Relaxed structures from a DFT study of SiIOCH3 adsorbed on Si-terminated TaSi2(10-12)

They can include metastable forms and reference structures, such as a clean host or a free molecule. Learned potentials proposed many of the starting structures, and made any amorphous part.

A slab (CH3IOSi61Ta27), relaxed in rev-vdW-DF2 with the first 45 atoms held:
94
Lattice="14.3049 0 0 -4.6427 10.6756 0 0 0 25" pbc="T T F"
Si 10.787 1.638 6
Si 6.519 2.264 6.038
Si -0.298 5.197 6
Si 9.74 5.822 6.038
Si 2.923 8.755 6
Si -1.344 9.381 6.038
Si 13.721 0.529 6.488
Si 2.636 4.087 6.488
Si 5.857 7.646 6.488
Ta 8.317 0.564 6.88
Si 4.068 1.101 6.86
Ta 11.538 4.123 6.88
Si 7.289 4.66 6.86
Ta 0.454 7.681 6.88
Si 10.509 8.218 6.86
Ta 0.257 3.004 7.31
Ta 3.478 6.563 7.31
Ta 6.698 10.121 7.31
Ta 1.67 0.107 7.74
Ta 4.891 3.665 7.74
Ta 8.112 7.224 7.74
Si 9.069 3.049 7.759
Si -2.015 6.607 7.759
Si 1.205 10.166 7.759
Si 12.182 1.921 8.132
Si 1.098 5.48 8.132
Si 4.319 9.038 8.132
Si 6.761 2.045 8.581
Si 2.493 2.671 8.62
Si 9.981 5.604 8.581
Si 5.714 6.229 8.62
Si -1.103 9.162 8.581
Si 8.935 9.788 8.62
Si 9.695 0.936 9.069
Si -1.389 4.494 9.069
Si 1.831 8.053 9.069
Si 0.042 1.508 9.442
Si 3.263 5.067 9.442
Si 6.483 8.625 9.442
Ta 4.291 0.971 9.461
Ta 7.512 4.53 9.461
Ta 10.733 8.088 9.461
Ta 10.536 3.411 9.891
Ta -0.548 6.97 9.891
Ta 2.672 10.528 9.891
Ta 11.948 0.51 10.3
Si 5.037 3.444 10.32
Ta 0.855 4.072 10.295
Si 8.277 7.004 10.32
Ta 4.089 7.628 10.312
Si -2.818 10.564 10.31
Si 8.197 2.313 10.68
Si 11.403 5.881 10.697
Si 0.313 9.444 10.696
Si 2.706 2.47 11.245
Si 12.775 3.08 11.176
Si 5.945 6.014 11.221
Si 1.691 6.64 11.174
Si 4.9 10.203 11.171
Si 9.15 9.572 11.255
Si 5.645 1.351 11.709
Si 8.899 4.882 11.709
Si -2.215 8.486 11.713
Ta 0.289 1.409 12.025
Ta 6.715 8.545 11.998
Ta 3.518 4.989 12.06
Si 10.401 1.926 12.209
Si -0.68 5.49 12.2
Si 2.517 9.053 12.21
Ta 3.313 0.233 12.387
Ta 6.557 3.76 12.386
Ta 9.773 7.341 12.4
Ta 7.91 0.92 12.832
Ta 11.136 4.472 12.85
Ta 0.046 8.035 12.838
Si 12.205 0.27 12.941
Si 1.134 3.823 12.938
Si 4.301 7.45 12.935
Si 7.433 6.308 13.212
Si 4.132 2.637 13.265
Si -3.727 9.778 13.253
Si 12.756 2.636 13.578
Si 8.878 3.304 13.627
Si 1.657 6.2 13.589
Si -2.212 6.874 13.612
Si 4.927 9.803 13.581
Si 1.001 10.428 13.626
Si 5.277 4.918 14.224
O 6.584 6.153 14.831
H 7.356 7.895 15.656
C 6.53 7.197 15.847
H 5.567 7.723 15.79
I 4.116 4.608 16.425
H 6.644 6.713 16.824

A slab (CH3IOSi61Ta27), relaxed in rev-vdW-DF2 with the first 45 atoms held:
94
Lattice="14.3049 0 0 -4.6427 10.6756 0 0 0 25" pbc="T T F"
Si 10.787 1.638 6
Si 6.519 2.264 6.038
Si -0.298 5.197 6
Si 9.74 5.822 6.038
Si 2.923 8.755 6
Si -1.344 9.381 6.038
Si 13.721 0.529 6.488
Si 2.636 4.087 6.488
Si 5.857 7.646 6.488
Ta 8.317 0.564 6.88
Si 4.068 1.101 6.86
Ta 11.538 4.123 6.88
Si 7.289 4.66 6.86
Ta 0.454 7.681 6.88
Si 10.509 8.218 6.86
Ta 0.257 3.004 7.31
Ta 3.478 6.563 7.31
Ta 6.698 10.121 7.31
Ta 1.67 0.107 7.74
Ta 4.891 3.665 7.74
Ta 8.112 7.224 7.74
Si 9.069 3.049 7.759
Si -2.015 6.607 7.759
Si 1.205 10.166 7.759
Si 12.182 1.921 8.132
Si 1.098 5.48 8.132
Si 4.319 9.038 8.132
Si 6.761 2.045 8.581
Si 2.493 2.671 8.62
Si 9.981 5.604 8.581
Si 5.714 6.229 8.62
Si -1.103 9.162 8.581
Si 8.935 9.788 8.62
Si 9.695 0.936 9.069
Si -1.389 4.494 9.069
Si 1.831 8.053 9.069
Si 0.042 1.508 9.442
Si 3.263 5.067 9.442
Si 6.483 8.625 9.442
Ta 4.291 0.971 9.461
Ta 7.512 4.53 9.461
Ta 10.733 8.088 9.461
Ta 10.536 3.411 9.891
Ta -0.548 6.97 9.891
Ta 2.672 10.528 9.891
Ta 11.942 0.513 10.289
Ta 0.855 4.059 10.307
Si 8.271 7 10.309
Ta 4.086 7.624 10.303
Si -2.834 10.55 10.292
Si 5.05 3.46 10.357
Si 8.199 2.304 10.68
Si 11.406 5.885 10.693
Si 0.326 9.444 10.701
Si 4.909 10.178 11.142
Si 2.764 2.478 11.163
Si 12.783 3.059 11.157
Si 5.933 6.019 11.222
Si 1.694 6.625 11.175
Si 9.13 9.576 11.26
Si 8.926 4.915 11.682
Si -2.226 8.463 11.711
Si 5.642 1.399 11.752
Ta 0.304 1.395 12.034
Ta 3.478 4.95 12.042
Ta 6.721 8.515 12.03
Si 10.393 1.917 12.194
Si -0.701 5.483 12.191
Si 2.543 9.043 12.24
Ta 3.264 0.21 12.351
Ta 6.654 3.816 12.367
Ta 9.765 7.345 12.379
Ta 11.154 4.461 12.838
Ta 0.035 7.974 12.805
Si 12.218 0.3 12.923
Ta 7.924 0.94 12.876
Si 4.315 7.399 12.949
Si 1.13 3.813 12.957
Si 7.42 6.228 13.192
Si -3.72 9.749 13.242
Si 3.203 2.531 13.545
Si 5.011 9.845 13.54
Si 0.869 10.313 13.525
Si 12.853 2.705 13.573
Si 8.925 3.359 13.632
Si 1.633 6.161 13.599
Si -2.226 6.863 13.619
Si 4.938 4.135 14.15
I 6.683 0.738 15.551
O 4.84 4.692 15.701
H 3.141 5.842 16.082
H 2.942 4.075 16.345
C 3.642 4.924 16.439
H 3.915 5.051 17.495

A slab (CH3IOSi61Ta27), relaxed in rev-vdW-DF2 with the first 45 atoms held:
94
Lattice="14.3049 0 0 -4.6427 10.6756 0 0 0 25" pbc="T T F"
Si 10.787 1.638 6
Si 6.519 2.264 6.038
Si -0.298 5.197 6
Si 9.74 5.822 6.038
Si 2.923 8.755 6
Si -1.344 9.381 6.038
Si 13.721 0.529 6.488
Si 2.636 4.087 6.488
Si 5.857 7.646 6.488
Ta 8.317 0.564 6.88
Si 4.068 1.101 6.86
Ta 11.538 4.123 6.88
Si 7.289 4.66 6.86
Ta 0.454 7.681 6.88
Si 10.509 8.218 6.86
Ta 0.257 3.004 7.31
Ta 3.478 6.563 7.31
Ta 6.698 10.121 7.31
Ta 1.67 0.107 7.74
Ta 4.891 3.665 7.74
Ta 8.112 7.224 7.74
Si 9.069 3.049 7.759
Si -2.015 6.607 7.759
Si 1.205 10.166 7.759
Si 12.182 1.921 8.132
Si 1.098 5.48 8.132
Si 4.319 9.038 8.132
Si 6.761 2.045 8.581
Si 2.493 2.671 8.62
Si 9.981 5.604 8.581
Si 5.714 6.229 8.62
Si -1.103 9.162 8.581
Si 8.935 9.788 8.62
Si 9.695 0.936 9.069
Si -1.389 4.494 9.069
Si 1.831 8.053 9.069
Si 0.042 1.508 9.442
Si 3.263 5.067 9.442
Si 6.483 8.625 9.442
Ta 4.291 0.971 9.461
Ta 7.512 4.53 9.461
Ta 10.733 8.088 9.461
Ta 10.536 3.411 9.891
Ta -0.548 6.97 9.891
Ta 2.672 10.528 9.891
Ta 11.945 0.508 10.291
Ta 0.854 4.062 10.303
Si 8.278 7.004 10.31
Ta 4.092 7.622 10.304
Si -2.826 10.556 10.31
Si 5.057 3.449 10.374
Si 8.187 2.327 10.697
Si 11.395 5.886 10.694
Si 0.325 9.439 10.693
Si 2.761 2.455 11.11
Si 12.778 3.064 11.161
Si 5.972 6.001 11.183
Si 1.703 6.63 11.187
Si 4.909 10.188 11.165
Si 9.146 9.582 11.262
Si 5.642 1.353 11.715
Si -2.22 8.47 11.717
Si 8.858 4.911 11.751
Ta 0.315 1.414 12.046
Ta 6.728 8.526 12.02
Ta 3.497 4.936 12.107
Si 10.421 1.904 12.18
Si -0.71 5.51 12.176
Si 2.521 9.03 12.207
Ta 3.311 0.206 12.382
Ta 6.603 3.786 12.447
Ta 9.759 7.348 12.392
Ta 7.926 0.905 12.828
Ta 11.144 4.473 12.832
Ta 0.052 8.023 12.831
Si 12.233 0.29 12.934
Si 1.068 3.849 12.944
Si 4.362 7.454 12.915
Si 7.274 6.273 13.268
Si -3.716 9.753 13.256
Si 3.134 2.542 13.456
Si 12.819 2.693 13.571
Si 8.957 3.256 13.617
Si 1.627 6.179 13.621
Si -2.226 6.867 13.619
Si 4.947 9.801 13.591
Si 1.017 10.402 13.621
Si 5.028 5.092 14.167
O 5.7 3.519 14.565
H 6.682 2.077 15.658
C 6.327 3.107 15.797
H 7.179 3.764 16.039
I 4.623 6.163 16.404
H 5.578 3.15 16.599

A slab (CH3IOSi61Ta27), relaxed in rev-vdW-DF2 with the first 45 atoms held:
94
Lattice="14.3049 0 0 -4.6427 10.6756 0 0 0 25" pbc="T T F"
Si 10.787 1.638 6
Si 6.519 2.264 6.038
Si -0.298 5.197 6
Si 9.74 5.822 6.038
Si 2.923 8.755 6
Si -1.344 9.381 6.038
Si 13.721 0.529 6.488
Si 2.636 4.087 6.488
Si 5.857 7.646 6.488
Ta 8.317 0.564 6.88
Si 4.068 1.101 6.86
Ta 11.538 4.123 6.88
Si 7.289 4.66 6.86
Ta 0.454 7.681 6.88
Si 10.509 8.218 6.86
Ta 0.257 3.004 7.31
Ta 3.478 6.563 7.31
Ta 6.698 10.121 7.31
Ta 1.67 0.107 7.74
Ta 4.891 3.665 7.74
Ta 8.112 7.224 7.74
Si 9.069 3.049 7.759
Si -2.015 6.607 7.759
Si 1.205 10.166 7.759
Si 12.182 1.921 8.132
Si 1.098 5.48 8.132
Si 4.319 9.038 8.132
Si 6.761 2.045 8.581
Si 2.493 2.671 8.62
Si 9.981 5.604 8.581
Si 5.714 6.229 8.62
Si -1.103 9.162 8.581
Si 8.935 9.788 8.62
Si 9.695 0.936 9.069
Si -1.389 4.494 9.069
Si 1.831 8.053 9.069
Si 0.042 1.508 9.442
Si 3.263 5.067 9.442
Si 6.483 8.625 9.442
Ta 4.291 0.971 9.461
Ta 7.512 4.53 9.461
Ta 10.733 8.088 9.461
Ta 10.536 3.411 9.891
Ta -0.548 6.97 9.891
Ta 2.672 10.528 9.891
Ta 11.947 0.517 10.306
Si 5.038 3.456 10.31
Ta 0.861 4.073 10.294
Si 8.27 7.005 10.312
Ta 4.083 7.63 10.297
Si -2.824 10.557 10.308
Si 8.186 2.312 10.725
Si 11.399 5.886 10.693
Si 0.319 9.446 10.697
Si 2.705 2.462 11.226
Si 12.778 3.081 11.169
Si 5.917 6.01 11.227
Si 1.691 6.626 11.166
Si 4.91 10.207 11.18
Si 9.147 9.579 11.257
Si 5.646 1.393 11.726
Si 8.893 4.92 11.704
Si -2.219 8.478 11.714
Ta 0.296 1.411 12.021
Ta 3.508 4.966 12.024
Ta 6.727 8.529 12.026
Si 10.42 1.909 12.205
Si -0.681 5.469 12.197
Si 2.579 9.005 12.195
Ta 3.318 0.238 12.374
Ta 6.576 3.805 12.4
Ta 9.772 7.352 12.39
Ta 11.147 4.476 12.844
Ta 0.041 7.995 12.829
Si 12.232 0.262 12.949
Ta 7.917 0.907 12.909
Si 1.132 3.808 12.94
Si 4.357 7.346 12.949
Si 7.372 6.264 13.191
Si 4.085 2.684 13.31
Si -3.717 9.789 13.25
Si 0.97 10.316 13.488
Si 12.767 2.638 13.573
Si 8.927 3.324 13.594
Si 1.662 6.173 13.572
Si -2.215 6.865 13.617
Si 4.91 9.719 13.567
Si 5.995 3.341 14.812
H 5.339 6.12 15.727
I 7.238 1.303 15.898
H 3.802 5.211 15.908
O 5.54 4.088 16.201
C 4.826 5.327 16.297
H 4.789 5.601 17.359

A slab (CH3IOSi61Ta27), relaxed in rev-vdW-DF2 with the first 45 atoms held:
94
Lattice="14.3049 0 0 -4.6427 10.6756 0 0 0 25" pbc="T T F"
Si 10.787 1.638 6
Si 6.519 2.264 6.038
Si -0.298 5.197 6
Si 9.74 5.822 6.038
Si 2.923 8.755 6
Si -1.344 9.381 6.038
Si 13.721 0.529 6.488
Si 2.636 4.087 6.488
Si 5.857 7.646 6.488
Ta 8.317 0.564 6.88
Si 4.068 1.101 6.86
Ta 11.538 4.123 6.88
Si 7.289 4.66 6.86
Ta 0.454 7.681 6.88
Si 10.509 8.218 6.86
Ta 0.257 3.004 7.31
Ta 3.478 6.563 7.31
Ta 6.698 10.121 7.31
Ta 1.67 0.107 7.74
Ta 4.891 3.665 7.74
Ta 8.112 7.224 7.74
Si 9.069 3.049 7.759
Si -2.015 6.607 7.759
Si 1.205 10.166 7.759
Si 12.182 1.921 8.132
Si 1.098 5.48 8.132
Si 4.319 9.038 8.132
Si 6.761 2.045 8.581
Si 2.493 2.671 8.62
Si 9.981 5.604 8.581
Si 5.714 6.229 8.62
Si -1.103 9.162 8.581
Si 8.935 9.788 8.62
Si 9.695 0.936 9.069
Si -1.389 4.494 9.069
Si 1.831 8.053 9.069
Si 0.042 1.508 9.442
Si 3.263 5.067 9.442
Si 6.483 8.625 9.442
Ta 4.291 0.971 9.461
Ta 7.512 4.53 9.461
Ta 10.733 8.088 9.461
Ta 10.536 3.411 9.891
Ta -0.548 6.97 9.891
Ta 2.672 10.528 9.891
Ta 11.954 0.51 10.309
Si 5.04 3.434 10.308
Ta 0.868 4.07 10.298
Si 8.293 7.012 10.329
Ta 4.076 7.634 10.291
Si -2.818 10.561 10.306
Si 8.173 2.33 10.699
Si 11.385 5.896 10.713
Si 0.311 9.455 10.69
Si 12.796 3.066 11.144
Si 5.9 5.999 11.18
Si 1.696 6.623 11.151
Si 4.913 10.194 11.173
Si 2.703 2.461 11.263
Si 9.15 9.557 11.26
Si 5.642 1.361 11.72
Si 8.852 4.948 11.73
Si -2.227 8.487 11.712
Ta 0.297 1.404 12.022
Ta 3.506 4.961 12.023
Ta 6.71 8.512 12.024
Si 10.412 1.893 12.198
Si -0.703 5.481 12.195
Si 2.54 9.038 12.195
Ta 3.319 0.231 12.385
Ta 6.53 3.794 12.383
Ta 9.747 7.358 12.498
Ta 7.906 0.891 12.836
Ta 11.136 4.439 12.837
Ta 0.069 8.035 12.81
Si 1.112 3.845 12.939
Si 4.349 7.364 12.926
Si 12.219 0.217 12.96
Si 4.148 2.663 13.248
Si 7.17 6.235 13.212
Si -3.715 9.822 13.245
Si 12.746 2.573 13.539
Si 8.833 3.259 13.542
Si 1.731 6.24 13.553
Si 4.86 9.723 13.579
Si 0.997 10.427 13.615
Si -2.115 6.944 13.664
O 9.326 6.801 14.818
Si 10.572 5.629 14.952
H 8.044 8.304 15.389
C 8.918 7.783 15.801
H 9.736 8.502 15.961
H 8.66 7.27 16.735
I 10.961 5.285 17.378

A slab (CH3IOSi61Ta27), relaxed in rev-vdW-DF2 with the first 45 atoms held:
94
Lattice="14.3049 0 0 -4.6427 10.6756 0 0 0 25" pbc="T T F"
Si 10.787 1.638 6
Si 6.519 2.264 6.038
Si -0.298 5.197 6
Si 9.74 5.822 6.038
Si 2.923 8.755 6
Si -1.344 9.381 6.038
Si 13.721 0.529 6.488
Si 2.636 4.087 6.488
Si 5.857 7.646 6.488
Ta 8.317 0.564 6.88
Si 4.068 1.101 6.86
Ta 11.538 4.123 6.88
Si 7.289 4.66 6.86
Ta 0.454 7.681 6.88
Si 10.509 8.218 6.86
Ta 0.257 3.004 7.31
Ta 3.478 6.563 7.31
Ta 6.698 10.121 7.31
Ta 1.67 0.107 7.74
Ta 4.891 3.665 7.74
Ta 8.112 7.224 7.74
Si 9.069 3.049 7.759
Si -2.015 6.607 7.759
Si 1.205 10.166 7.759
Si 12.182 1.921 8.132
Si 1.098 5.48 8.132
Si 4.319 9.038 8.132
Si 6.761 2.045 8.581
Si 2.493 2.671 8.62
Si 9.981 5.604 8.581
Si 5.714 6.229 8.62
Si -1.103 9.162 8.581
Si 8.935 9.788 8.62
Si 9.695 0.936 9.069
Si -1.389 4.494 9.069
Si 1.831 8.053 9.069
Si 0.042 1.508 9.442
Si 3.263 5.067 9.442
Si 6.483 8.625 9.442
Ta 4.291 0.971 9.461
Ta 7.512 4.53 9.461
Ta 10.733 8.088 9.461
Ta 10.536 3.411 9.891
Ta -0.548 6.97 9.891
Ta 2.672 10.528 9.891
Ta 11.946 0.518 10.298
Si 5.057 3.455 10.327
Ta 0.862 4.078 10.298
Si 8.282 7.007 10.32
Ta 4.093 7.626 10.291
Si -2.822 10.558 10.305
Si 8.177 2.329 10.704
Si 11.403 5.881 10.689
Si 0.317 9.428 10.684
Si 2.69 2.448 11.203
Si 12.783 3.084 11.163
Si 1.69 6.632 11.166
Si 4.908 10.2 11.155
Si 5.898 6.001 11.289
Si 9.15 9.58 11.253
Si 5.658 1.351 11.629
Si -2.202 8.49 11.711
Si 8.859 4.879 11.765
Ta 0.292 1.407 12.022
Ta 3.499 4.971 12.019
Ta 6.71 8.564 12.002
Si 10.42 1.901 12.158
Si -0.683 5.474 12.196
Si 2.565 9.033 12.196
Ta 3.324 0.248 12.367
Ta 9.81 7.35 12.377
Ta 6.526 3.747 12.487
Ta 7.907 0.929 12.849
Ta 11.147 4.473 12.832
Ta 0.05 8.009 12.828
Si 12.224 0.281 12.943
Si 1.109 3.824 12.949
Si 4.308 7.392 12.945
Si 7.485 6.412 13.137
Si -3.716 9.79 13.25
Si 4.063 2.753 13.258
Si 12.788 2.656 13.57
Si 1.656 6.175 13.58
Si -2.191 6.868 13.618
Si 4.909 9.768 13.572
Si 0.958 10.318 13.555
Si 9.003 3.217 13.652
Si 5.948 1.87 14.446
I 6.578 5.141 15.188
O 5.991 2.03 16.088
H 7.231 0.399 16.563
C 6.945 1.392 16.947
H 7.85 2.014 17.029
H 6.482 1.282 17.936
